Relaxed structures: Bi(0001) on NbN(001) (rock salt structure)

The metal film is strained to fit the substrate, and the learned potential PET-MAD placed it. DFT then relaxed the substrate's upper half and the film's two nearest planes, with the rest of the film rigid.

The interface (36 Bi, 44 N and 44 Nb atoms), relaxed in r2SCAN+rVV10:
124
Lattice="3.1134 3.1134 0 -15.5672 18.6807 0 0 0 30.657" pbc="T T F"
N 1.54 1.564 5.5
N -1.573 4.677 5.5
N 1.54 4.677 5.5
N -4.687 7.791 5.5
N -1.573 7.791 5.5
N -7.8 10.904 5.5
N -4.687 10.904 5.5
N -10.914 14.018 5.5
N -7.8 14.018 5.5
N -14.027 17.131 5.5
N -10.914 17.131 5.5
Nb -0.018 3.12 5.794
Nb 3.095 3.12 5.794
Nb -3.132 6.233 5.794
Nb -0.018 6.233 5.794
Nb -6.245 9.347 5.794
Nb -3.132 9.347 5.794
Nb -9.358 12.46 5.794
Nb -6.245 12.46 5.794
Nb -12.472 15.573 5.794
Nb -9.359 15.573 5.794
Nb -12.472 18.687 5.794
N 0 0 7.847
Nb 1.557 1.557 7.847
N 0 3.114 7.847
Nb -1.557 4.67 7.847
Nb 1.557 4.67 7.847
N -3.114 6.227 7.847
N 0 6.227 7.847
Nb -4.67 7.784 7.847
Nb -1.557 7.784 7.847
N -6.227 9.34 7.847
N -3.114 9.34 7.847
Nb -7.784 10.897 7.847
Nb -4.67 10.897 7.847
N -9.34 12.454 7.847
N -6.227 12.454 7.847
Nb -10.897 14.011 7.847
Nb -7.784 14.01 7.847
N -12.454 15.567 7.847
N -9.34 15.567 7.847
Nb -14.011 17.124 7.847
Nb -10.897 17.124 7.847
N -12.454 18.681 7.847
N 1.4 1.593 10.019
N -1.761 4.668 10.033
N 1.674 4.688 10.043
N -4.849 7.671 10.033
N -7.846 10.674 10.032
N -4.661 10.914 10.041
N -10.848 13.844 10.034
N -13.803 17.175 10.039
N -10.87 17.307 10.029
Nb -0.067 6.078 10.142
N -1.502 7.796 10.059
Nb -9.166 12.411 10.13
N -7.766 14.109 10.053
Nb -12.249 15.564 10.147
Nb -9.476 15.585 10.142
Nb -12.423 18.904 10.131
Nb -12.439 21.666 10.138
Nb -0.038 3.287 10.156
Nb -3.161 6.356 10.186
Nb -3.254 9.203 10.203
Nb -6.162 9.326 10.222
Nb -6.378 12.344 10.163
Nb 1.561 4.599 12.138
Nb -7.812 14.022 12.136
Nb -14.042 17.187 12.124
Nb 1.605 1.666 12.169
Nb -1.575 4.622 12.184
Nb -4.59 7.749 12.24
Nb -1.616 7.741 12.159
Nb -7.727 10.921 12.156
Nb -4.778 10.966 12.231
Nb -10.914 14.069 12.18
Nb -10.836 17.08 12.186
N 0.079 0.078 12.34
N -0.028 6.171 12.319
N -9.331 12.455 12.282
N -12.482 15.627 12.326
N -12.412 18.724 12.303
N -0.037 3.1 12.354
N -3.13 6.148 12.367
N -6.225 9.304 12.375
N -3.13 9.386 12.362
N -6.257 12.558 12.355
N -9.303 15.558 12.365
Bi -10.39 13.039 15.139
Bi 2.14 2.276 15.218
Bi -2.063 3.734 15.186
Bi -5.226 11.605 15.159
Bi -11.397 17.072 15.208
Bi -4.025 7.589 15.293
Bi -8.014 11.276 16.3
Bi -10.961 19.686 16.614
Bi -1.571 6.287 16.688
Bi -0.376 1.721 16.773
Bi -3.381 10.041 16.941
Bi -9.604 15.362 16.929
Bi 0.245 4.581 19.2
Bi -4.425 5.619 19.2
Bi -5.982 9.77 19.2
Bi -7.539 13.921 19.2
Bi -12.209 14.959 19.2
Bi -13.766 19.11 19.2
Bi 2.321 2.851 20.813
Bi -2.35 3.889 20.813
Bi -3.906 8.04 20.813
Bi -5.463 12.191 20.813
Bi -10.133 13.229 20.813
Bi -11.69 17.381 20.813
Bi -0.274 2.159 23.211
Bi -1.831 6.311 23.211
Bi -3.387 10.462 23.211
Bi -8.057 11.5 23.211
Bi -9.614 15.651 23.211
Bi -11.171 19.802 23.211
Bi 0.245 4.581 24.824
Bi -4.425 5.619 24.824
Bi -5.982 9.77 24.824
Bi -7.539 13.921 24.824
Bi -12.209 14.959 24.824
Bi -13.766 19.11 24.824

The substrate's slab alone (44 N and 44 Nb atoms), relaxed in r2SCAN+rVV10:
88
Lattice="3.1134 3.1134 0 -15.5672 18.6807 0 0 0 30.657" pbc="T T F"
N 1.54 1.564 5.5
N -1.573 4.677 5.5
N 1.54 4.677 5.5
N -4.687 7.791 5.5
N -1.573 7.791 5.5
N -7.8 10.904 5.5
N -4.687 10.904 5.5
N -10.914 14.018 5.5
N -7.8 14.018 5.5
N -14.027 17.131 5.5
N -10.914 17.131 5.5
Nb -0.018 3.12 5.794
Nb 3.095 3.12 5.794
Nb -3.132 6.233 5.794
Nb -0.018 6.233 5.794
Nb -6.245 9.347 5.794
Nb -3.132 9.347 5.794
Nb -9.358 12.46 5.794
Nb -6.245 12.46 5.794
Nb -12.472 15.573 5.794
Nb -9.359 15.573 5.794
Nb -12.472 18.687 5.794
N 0 0 7.847
Nb 1.557 1.557 7.847
N 0 3.114 7.847
Nb -1.557 4.67 7.847
Nb 1.557 4.67 7.847
N -3.114 6.227 7.847
N 0 6.227 7.847
Nb -4.67 7.784 7.847
Nb -1.557 7.784 7.847
N -6.227 9.34 7.847
N -3.114 9.34 7.847
Nb -7.784 10.897 7.847
Nb -4.67 10.897 7.847
N -9.34 12.454 7.847
N -6.227 12.454 7.847
Nb -10.897 14.011 7.847
Nb -7.784 14.01 7.847
N -12.454 15.567 7.847
N -9.34 15.567 7.847
Nb -14.011 17.124 7.847
Nb -10.897 17.124 7.847
N -12.454 18.681 7.847
N 1.393 1.596 10.037
N -1.76 4.646 10.039
N 1.684 4.699 10.044
N -4.854 7.637 10.038
N -7.837 10.704 10.03
N -10.852 13.863 10.035
N -7.776 14.139 10.049
N -13.808 17.184 10.04
N -10.876 17.312 10.043
Nb -0.021 3.295 10.141
N -1.518 7.792 10.055
N -4.673 10.959 10.056
Nb -9.177 12.434 10.149
Nb -12.271 15.578 10.142
Nb -9.462 15.592 10.137
Nb -12.425 18.901 10.134
Nb -12.45 21.668 10.126
Nb -0.063 6.073 10.151
Nb -3.15 6.327 10.169
Nb -3.278 9.208 10.158
Nb -6.151 9.338 10.171
Nb -6.397 12.399 10.151
Nb 1.576 1.585 12.103
Nb 1.547 4.643 12.118
Nb -1.579 4.705 12.119
Nb -1.577 7.734 12.132
Nb -4.642 7.756 12.13
Nb -7.751 10.889 12.12
Nb -4.742 10.892 12.132
Nb -7.79 13.994 12.125
Nb -10.918 14.07 12.111
Nb -10.841 17.104 12.114
Nb -14.046 17.184 12.11
N 0.005 0.038 12.426
N -0.029 3.127 12.391
N -3.15 6.199 12.446
N 0.01 6.217 12.421
N -6.246 9.286 12.412
N -3.134 9.337 12.4
N -9.346 12.455 12.382
N -6.234 12.477 12.436
N -12.458 15.633 12.399
N -9.305 15.566 12.42
N -12.415 18.706 12.378

The strained film alone (36 Bi atoms), relaxed in r2SCAN+rVV10:
36
Lattice="3.1134 3.1134 0 -15.5672 18.6807 0 0 0 30.657" pbc="T T F"
Bi 2.289 2.54 15.118
Bi -2.358 3.59 15.121
Bi -3.922 7.729 15.125
Bi -5.448 11.849 15.134
Bi -10.148 12.921 15.116
Bi -11.699 17.052 15.132
Bi -0.269 1.93 16.727
Bi -1.82 6.094 16.727
Bi -3.363 10.222 16.744
Bi -8.051 11.274 16.713
Bi -9.602 15.423 16.736
Bi -11.175 19.572 16.723
Bi 0.245 4.581 19.2
Bi -4.425 5.619 19.2
Bi -5.982 9.77 19.2
Bi -7.539 13.921 19.2
Bi -12.209 14.959 19.2
Bi -13.766 19.11 19.2
Bi 2.321 2.851 20.813
Bi -2.35 3.889 20.813
Bi -3.906 8.04 20.813
Bi -5.463 12.191 20.813
Bi -10.133 13.229 20.813
Bi -11.69 17.381 20.813
Bi -0.274 2.159 23.211
Bi -1.831 6.311 23.211
Bi -3.387 10.462 23.211
Bi -8.057 11.5 23.211
Bi -9.614 15.651 23.211
Bi -11.171 19.802 23.211
Bi 0.245 4.581 24.824
Bi -4.425 5.619 24.824
Bi -5.982 9.77 24.824
Bi -7.539 13.921 24.824
Bi -12.209 14.959 24.824
Bi -13.766 19.11 24.824

The substrate's slab alone (44 N and 44 Nb atoms), relaxed in r2SCAN+rVV10:
88
Lattice="3.1134 3.1134 0 -15.5672 18.6807 0 0 0 30.657" pbc="T T F"
N 1.54 1.564 5.5
N -1.573 4.677 5.5
N 1.54 4.677 5.5
N -4.687 7.791 5.5
N -1.573 7.791 5.5
N -7.8 10.904 5.5
N -4.687 10.904 5.5
N -10.914 14.018 5.5
N -7.8 14.018 5.5
N -14.027 17.131 5.5
N -10.914 17.131 5.5
Nb -0.018 3.12 5.794
Nb 3.095 3.12 5.794
Nb -3.132 6.233 5.794
Nb -0.018 6.233 5.794
Nb -6.245 9.347 5.794
Nb -3.132 9.347 5.794
Nb -9.358 12.46 5.794
Nb -6.245 12.46 5.794
Nb -12.472 15.573 5.794
Nb -9.359 15.573 5.794
Nb -12.472 18.687 5.794
N 0 0 7.847
Nb 1.557 1.557 7.847
N 0 3.114 7.847
Nb -1.557 4.67 7.847
Nb 1.557 4.67 7.847
N -3.114 6.227 7.847
N 0 6.227 7.847
Nb -4.67 7.784 7.847
Nb -1.557 7.784 7.847
N -6.227 9.34 7.847
N -3.114 9.34 7.847
Nb -7.784 10.897 7.847
Nb -4.67 10.897 7.847
N -9.34 12.454 7.847
N -6.227 12.454 7.847
Nb -10.897 14.011 7.847
Nb -7.784 14.01 7.847
N -12.454 15.567 7.847
N -9.34 15.567 7.847
Nb -14.011 17.124 7.847
Nb -10.897 17.124 7.847
N -12.454 18.681 7.847
N 1.522 1.588 10.048
N -1.591 4.702 10.048
N 1.522 4.702 10.048
N -4.705 7.815 10.048
N -1.591 7.815 10.048
N -7.818 10.929 10.048
N -4.705 10.929 10.048
N -10.931 14.042 10.048
N -7.818 14.042 10.048
N -14.045 17.155 10.048
N -10.931 17.155 10.048
Nb -0.034 3.142 10.186
Nb 3.08 3.142 10.186
Nb -3.147 6.255 10.186
Nb -0.034 6.255 10.186
Nb -6.26 9.369 10.186
Nb -3.147 9.369 10.186
Nb -9.374 12.482 10.186
Nb -6.26 12.482 10.186
Nb -12.487 15.596 10.186
Nb -9.374 15.596 10.186
Nb -12.487 18.709 10.186
Nb -1.559 4.664 12.15
Nb 1.555 4.664 12.15
Nb -4.672 7.778 12.15
Nb -1.559 7.778 12.15
Nb -7.785 10.891 12.15
Nb -4.672 10.891 12.15
Nb -10.899 14.005 12.15
Nb -7.785 14.005 12.15
Nb -14.012 17.118 12.15
Nb -10.899 17.118 12.15
Nb -14.012 20.232 12.15
N -0.003 3.111 12.464
N 3.111 3.111 12.464
N -3.116 6.225 12.464
N -0.003 6.225 12.464
N -6.23 9.338 12.464
N -3.116 9.338 12.464
N -9.343 12.451 12.464
N -6.23 12.451 12.464
N -12.457 15.565 12.464
N -9.343 15.565 12.464
N -12.457 18.678 12.464

The strained film alone (36 Bi atoms), relaxed in r2SCAN+rVV10:
36
Lattice="3.1134 3.1134 0 -15.5672 18.6807 0 0 0 30.657" pbc="T T F"
Bi 1.845 2.796 14.591
Bi -2.826 3.834 14.591
Bi -4.382 7.985 14.591
Bi -5.939 12.136 14.591
Bi -10.609 13.174 14.591
Bi -12.166 17.325 14.591
Bi -0.736 2.193 16.194
Bi -2.293 6.344 16.194
Bi -3.849 10.496 16.194
Bi -8.52 11.533 16.194
Bi -10.076 15.685 16.194
Bi -11.633 19.836 16.194
Bi -0.203 4.838 18.694
Bi -4.874 5.875 18.694
Bi -6.43 10.027 18.694
Bi -7.987 14.178 18.694
Bi -12.657 15.216 18.694
Bi -14.214 19.367 18.694
Bi 1.872 3.108 20.306
Bi -2.798 4.146 20.306
Bi -4.355 8.297 20.306
Bi -5.911 12.448 20.306
Bi -10.582 13.486 20.306
Bi -12.138 17.637 20.306
Bi -0.722 2.416 22.705
Bi -2.279 6.567 22.705
Bi -3.836 10.718 22.705
Bi -8.506 11.756 22.705
Bi -10.063 15.908 22.705
Bi -11.619 20.059 22.705
Bi -0.203 4.838 24.318
Bi -4.874 5.875 24.318
Bi -6.43 10.027 24.318
Bi -7.987 14.178 24.318
Bi -12.657 15.216 24.318
Bi -14.214 19.367 24.318
